Relaxed structures: Cs2SrF4

Biaxial strain was applied to Cs2SrF4 in the (001) plane. Positive strain is tensile. Indices refer to the conventional cell of the ordered crystal (I4/mmm). The atoms and the rest of the lattice relaxed, so that the only stress is the imposed one.

Cs2SrF4 (I4/mmm), relaxed in BLYP (Quantum ESPRESSO):
{"group": "I4/mmm", "cell": {"a": 4.855, "c": 15.354}, "sites": [["Cs", "4e", 0, 0, 0.3503], ["F", "4c", 0, 0.5, 0], ["F", "4e", 0, 0, 0.1595], ["Sr", "2a", 0, 0, 0]]}

Cs2SrF4 (I4/mmm), relaxed in r2SCAN+rVV10+SOC (our DFT code):
{"group": "I4/mmm", "cell": {"a": 4.698, "c": 14.821}, "sites": [["Cs", "4e", 0, 0, 0.3523], ["F", "4c", 0, 0.5, 0], ["F", "4e", 0, 0, 0.1612], ["Sr", "2a", 0, 0, 0]]}

Cs2SrF4 (I4/mmm), relaxed in HISS+SOC (our DFT code):
{"group": "I4/mmm", "cell": {"a": 4.748, "c": 14.942}, "sites": [["Cs", "4e", 0, 0, 0.3515], ["F", "4c", 0, 0.5, 0], ["F", "4e", 0, 0, 0.1605], ["Sr", "2a", 0, 0, 0]]}

Cs2SrF4 (I4/mmm), relaxed in PBEsol+D3(BJ) (SIESTA):
{"group": "I4/mmm", "cell": {"a": 4.622, "c": 14.423}, "sites": [["Cs", "4e", 0, 0, 0.3536], ["F", "4c", 0, 0.5, 0], ["F", "4e", 0, 0, 0.164], ["Sr", "2a", 0, 0, 0]]}

Cs2SrF4 (I4/mmm), -1% biaxial strain in the (001) plane, relaxed in r2SCAN (our DFT code):
{"group": "I4/mmm", "cell": {"a": 4.687, "c": 15.03}, "sites": [["Cs", "4e", 0, 0, 0.3512], ["F", "4c", 0, 0.5, 0], ["F", "4e", 0, 0, 0.1602], ["Sr", "2a", 0, 0, 0]]}

Cs2SrF4 (I4/mmm), -1% biaxial strain in the (001) plane, relaxed in PBEsol (our DFT code):
{"group": "I4/mmm", "cell": {"a": 4.667, "c": 14.849}, "sites": [["Cs", "4e", 0, 0, 0.3513], ["F", "4c", 0, 0.5, 0], ["F", "4e", 0, 0, 0.1612], ["Sr", "2a", 0, 0, 0]]}

Cs2SrF4 (I4/mmm), -1% biaxial strain in the (001) plane, relaxed in BLYP (Quantum ESPRESSO):
{"group": "I4/mmm", "cell": {"a": 4.808, "c": 15.451}, "sites": [["Cs", "4e", 0, 0, 0.3497], ["F", "4c", 0, 0.5, 0], ["F", "4e", 0, 0, 0.1592], ["Sr", "2a", 0, 0, 0]]}

Cs2SrF4 (I4/mmm), -1% biaxial strain in the (001) plane, relaxed in r2SCAN+rVV10+SOC (our DFT code):
{"group": "I4/mmm", "cell": {"a": 4.651, "c": 14.907}, "sites": [["Cs", "4e", 0, 0, 0.3515], ["F", "4c", 0, 0.5, 0], ["F", "4e", 0, 0, 0.1609], ["Sr", "2a", 0, 0, 0]]}

Cs2SrF4 (I4/mmm), -1% biaxial strain in the (001) plane, relaxed in HSE06 (our DFT code):
{"group": "I4/mmm", "cell": {"a": 4.718, "c": 15.125}, "sites": [["Cs", "4e", 0, 0, 0.3503], ["F", "4c", 0, 0.5, 0], ["F", "4e", 0, 0, 0.1597], ["Sr", "2a", 0, 0, 0]]}

Cs2SrF4 (I4/mmm), -1% biaxial strain in the (001) plane, relaxed in HISS+SOC (our DFT code):
{"group": "I4/mmm", "cell": {"a": 4.7, "c": 15.032}, "sites": [["Cs", "4e", 0, 0, 0.3508], ["F", "4c", 0, 0.5, 0], ["F", "4e", 0, 0, 0.1601], ["Sr", "2a", 0, 0, 0]]}

Cs2SrF4 (I4/mmm), -1% biaxial strain in the (001) plane, relaxed in PBEsol+D3(BJ) (SIESTA):
{"group": "I4/mmm", "cell": {"a": 4.576, "c": 14.512}, "sites": [["Cs", "4e", 0, 0, 0.3527], ["F", "4c", 0, 0.5, 0], ["F", "4e", 0, 0, 0.1636], ["Sr", "2a", 0, 0, 0]]}

Cs2SrF4 (I4/mmm), -0.5% biaxial strain in the (001) plane, relaxed in r2SCAN (our DFT code):
{"group": "I4/mmm", "cell": {"a": 4.711, "c": 14.985}, "sites": [["Cs", "4e", 0, 0, 0.3516], ["F", "4c", 0, 0.5, 0], ["F", "4e", 0, 0, 0.1604], ["Sr", "2a", 0, 0, 0]]}

Cs2SrF4 (I4/mmm), -0.5% biaxial strain in the (001) plane, relaxed in PBEsol (our DFT code):
{"group": "I4/mmm", "cell": {"a": 4.69, "c": 14.804}, "sites": [["Cs", "4e", 0, 0, 0.3517], ["F", "4c", 0, 0.5, 0], ["F", "4e", 0, 0, 0.1614], ["Sr", "2a", 0, 0, 0]]}

Cs2SrF4 (I4/mmm), -0.5% biaxial strain in the (001) plane, relaxed in BLYP (Quantum ESPRESSO):
{"group": "I4/mmm", "cell": {"a": 4.832, "c": 15.4}, "sites": [["Cs", "4e", 0, 0, 0.35], ["F", "4c", 0, 0.5, 0], ["F", "4e", 0, 0, 0.1593], ["Sr", "2a", 0, 0, 0]]}

Cs2SrF4 (I4/mmm), -0.5% biaxial strain in the (001) plane, relaxed in r2SCAN+rVV10+SOC (our DFT code):
{"group": "I4/mmm", "cell": {"a": 4.674, "c": 14.864}, "sites": [["Cs", "4e", 0, 0, 0.3519], ["F", "4c", 0, 0.5, 0], ["F", "4e", 0, 0, 0.1611], ["Sr", "2a", 0, 0, 0]]}

Cs2SrF4 (I4/mmm), -0.5% biaxial strain in the (001) plane, relaxed in HSE06 (our DFT code):
{"group": "I4/mmm", "cell": {"a": 4.741, "c": 15.077}, "sites": [["Cs", "4e", 0, 0, 0.3506], ["F", "4c", 0, 0.5, 0], ["F", "4e", 0, 0, 0.1599], ["Sr", "2a", 0, 0, 0]]}

Cs2SrF4 (I4/mmm), -0.5% biaxial strain in the (001) plane, relaxed in HISS+SOC (our DFT code):
{"group": "I4/mmm", "cell": {"a": 4.724, "c": 14.986}, "sites": [["Cs", "4e", 0, 0, 0.3512], ["F", "4c", 0, 0.5, 0], ["F", "4e", 0, 0, 0.1603], ["Sr", "2a", 0, 0, 0]]}

Cs2SrF4 (I4/mmm), -0.5% biaxial strain in the (001) plane, relaxed in PBEsol+D3(BJ) (SIESTA):
{"group": "I4/mmm", "cell": {"a": 4.599, "c": 14.467}, "sites": [["Cs", "4e", 0, 0, 0.3531], ["F", "4c", 0, 0.5, 0], ["F", "4e", 0, 0, 0.1638], ["Sr", "2a", 0, 0, 0]]}

Cs2SrF4 (I4/mmm), +0.5% biaxial strain in the (001) plane, relaxed in r2SCAN (our DFT code):
{"group": "I4/mmm", "cell": {"a": 4.758, "c": 14.898}, "sites": [["Cs", "4e", 0, 0, 0.3523], ["F", "4c", 0, 0.5, 0], ["F", "4e", 0, 0, 0.1607], ["Sr", "2a", 0, 0, 0]]}

Cs2SrF4 (I4/mmm), +0.5% biaxial strain in the (001) plane, relaxed in PBEsol (our DFT code):
{"group": "I4/mmm", "cell": {"a": 4.738, "c": 14.715}, "sites": [["Cs", "4e", 0, 0, 0.3525], ["F", "4c", 0, 0.5, 0], ["F", "4e", 0, 0, 0.1617], ["Sr", "2a", 0, 0, 0]]}

Cs2SrF4 (I4/mmm), +0.5% biaxial strain in the (001) plane, relaxed in BLYP (Quantum ESPRESSO):
{"group": "I4/mmm", "cell": {"a": 4.88, "c": 15.303}, "sites": [["Cs", "4e", 0, 0, 0.3506], ["F", "4c", 0, 0.5, 0], ["F", "4e", 0, 0, 0.1597], ["Sr", "2a", 0, 0, 0]]}

Cs2SrF4 (I4/mmm), +0.5% biaxial strain in the (001) plane, relaxed in r2SCAN+rVV10+SOC (our DFT code):
{"group": "I4/mmm", "cell": {"a": 4.721, "c": 14.78}, "sites": [["Cs", "4e", 0, 0, 0.3527], ["F", "4c", 0, 0.5, 0], ["F", "4e", 0, 0, 0.1614], ["Sr", "2a", 0, 0, 0]]}

Cs2SrF4 (I4/mmm), +0.5% biaxial strain in the (001) plane, relaxed in HSE06 (our DFT code):
{"group": "I4/mmm", "cell": {"a": 4.789, "c": 14.984}, "sites": [["Cs", "4e", 0, 0, 0.3513], ["F", "4c", 0, 0.5, 0], ["F", "4e", 0, 0, 0.1602], ["Sr", "2a", 0, 0, 0]]}

Cs2SrF4 (I4/mmm), +0.5% biaxial strain in the (001) plane, relaxed in HISS+SOC (our DFT code):
{"group": "I4/mmm", "cell": {"a": 4.771, "c": 14.897}, "sites": [["Cs", "4e", 0, 0, 0.3519], ["F", "4c", 0, 0.5, 0], ["F", "4e", 0, 0, 0.1606], ["Sr", "2a", 0, 0, 0]]}

Cs2SrF4 (I4/mmm), +0.5% biaxial strain in the (001) plane, relaxed in PBEsol+D3(BJ) (SIESTA):
{"group": "I4/mmm", "cell": {"a": 4.645, "c": 14.375}, "sites": [["Cs", "4e", 0, 0, 0.354], ["F", "4c", 0, 0.5, 0], ["F", "4e", 0, 0, 0.1642], ["Sr", "2a", 0, 0, 0]]}

Cs2SrF4 (I4/mmm), +1% biaxial strain in the (001) plane, relaxed in r2SCAN (our DFT code):
{"group": "I4/mmm", "cell": {"a": 4.782, "c": 14.856}, "sites": [["Cs", "4e", 0, 0, 0.3527], ["F", "4c", 0, 0.5, 0], ["F", "4e", 0, 0, 0.1609], ["Sr", "2a", 0, 0, 0]]}

Cs2SrF4 (I4/mmm), +1% biaxial strain in the (001) plane, relaxed in PBEsol (our DFT code):
{"group": "I4/mmm", "cell": {"a": 4.761, "c": 14.671}, "sites": [["Cs", "4e", 0, 0, 0.3529], ["F", "4c", 0, 0.5, 0], ["F", "4e", 0, 0, 0.1619], ["Sr", "2a", 0, 0, 0]]}

Cs2SrF4 (I4/mmm), +1% biaxial strain in the (001) plane, relaxed in BLYP (Quantum ESPRESSO):
{"group": "I4/mmm", "cell": {"a": 4.905, "c": 15.256}, "sites": [["Cs", "4e", 0, 0, 0.351], ["F", "4c", 0, 0.5, 0], ["F", "4e", 0, 0, 0.1598], ["Sr", "2a", 0, 0, 0]]}

Cs2SrF4 (I4/mmm), +1% biaxial strain in the (001) plane, relaxed in r2SCAN+rVV10+SOC (our DFT code):
{"group": "I4/mmm", "cell": {"a": 4.744, "c": 14.739}, "sites": [["Cs", "4e", 0, 0, 0.353], ["F", "4c", 0, 0.5, 0], ["F", "4e", 0, 0, 0.1616], ["Sr", "2a", 0, 0, 0]]}

Cs2SrF4 (I4/mmm), +1% biaxial strain in the (001) plane, relaxed in HSE06 (our DFT code):
{"group": "I4/mmm", "cell": {"a": 4.813, "c": 14.939}, "sites": [["Cs", "4e", 0, 0, 0.3517], ["F", "4c", 0, 0.5, 0], ["F", "4e", 0, 0, 0.1604], ["Sr", "2a", 0, 0, 0]]}

Cs2SrF4 (I4/mmm), +1% biaxial strain in the (001) plane, relaxed in HISS+SOC (our DFT code):
{"group": "I4/mmm", "cell": {"a": 4.795, "c": 14.854}, "sites": [["Cs", "4e", 0, 0, 0.3523], ["F", "4c", 0, 0.5, 0], ["F", "4e", 0, 0, 0.1608], ["Sr", "2a", 0, 0, 0]]}

Cs2SrF4 (I4/mmm), +1% biaxial strain in the (001) plane, relaxed in PBEsol+D3(BJ) (SIESTA):
{"group": "I4/mmm", "cell": {"a": 4.668, "c": 14.328}, "sites": [["Cs", "4e", 0, 0, 0.3545], ["F", "4c", 0, 0.5, 0], ["F", "4e", 0, 0, 0.1644], ["Sr", "2a", 0, 0, 0]]}

Cs2SrF4 (I4/mmm), +1% biaxial strain in the (001) plane, other dimensions held, relaxed in r2SCAN (our DFT code):
{"group": "I4/mmm", "cell": {"a": 4.782, "c": 14.941}, "sites": [["Cs", "4e", 0, 0, 0.3524], ["F", "4c", 0, 0.5, 0], ["F", "4e", 0, 0, 0.1604], ["Sr", "2a", 0, 0, 0]]}

Cs2SrF4 (I4/mmm), +1% biaxial strain in the (001) plane, other dimensions held, relaxed in PBEsol (our DFT code):
{"group": "I4/mmm", "cell": {"a": 4.761, "c": 14.759}, "sites": [["Cs", "4e", 0, 0, 0.3525], ["F", "4c", 0, 0.5, 0], ["F", "4e", 0, 0, 0.1614], ["Sr", "2a", 0, 0, 0]]}

Cs2SrF4 (I4/mmm), +1% biaxial strain in the (001) plane, other dimensions held, relaxed in BLYP (Quantum ESPRESSO):
{"group": "I4/mmm", "cell": {"a": 4.905, "c": 15.348}, "sites": [["Cs", "4e", 0, 0, 0.3507], ["F", "4c", 0, 0.5, 0], ["F", "4e", 0, 0, 0.1594], ["Sr", "2a", 0, 0, 0]]}

Cs2SrF4 (I4/mmm), +1% biaxial strain in the (001) plane, other dimensions held, relaxed in r2SCAN+rVV10+SOC (our DFT code):
{"group": "I4/mmm", "cell": {"a": 4.744, "c": 14.821}, "sites": [["Cs", "4e", 0, 0, 0.3527], ["F", "4c", 0, 0.5, 0], ["F", "4e", 0, 0, 0.1611], ["Sr", "2a", 0, 0, 0]]}

Cs2SrF4 (I4/mmm), +1% biaxial strain in the (001) plane, other dimensions held, relaxed in HSE06 (our DFT code):
{"group": "I4/mmm", "cell": {"a": 4.813, "c": 15.028}, "sites": [["Cs", "4e", 0, 0, 0.3514], ["F", "4c", 0, 0.5, 0], ["F", "4e", 0, 0, 0.1599], ["Sr", "2a", 0, 0, 0]]}

Cs2SrF4 (I4/mmm), +1% biaxial strain in the (001) plane, other dimensions held, relaxed in HISS+SOC (our DFT code):
{"group": "I4/mmm", "cell": {"a": 4.795, "c": 14.941}, "sites": [["Cs", "4e", 0, 0, 0.3519], ["F", "4c", 0, 0.5, 0], ["F", "4e", 0, 0, 0.1603], ["Sr", "2a", 0, 0, 0]]}

Cs2SrF4 (I4/mmm), +1% biaxial strain in the (001) plane, other dimensions held, relaxed in PBEsol+D3(BJ) (SIESTA):
{"group": "I4/mmm", "cell": {"a": 4.668, "c": 14.423}, "sites": [["Cs", "4e", 0, 0, 0.3539], ["F", "4c", 0, 0.5, 0], ["F", "4e", 0, 0, 0.1639], ["Sr", "2a", 0, 0, 0]]}
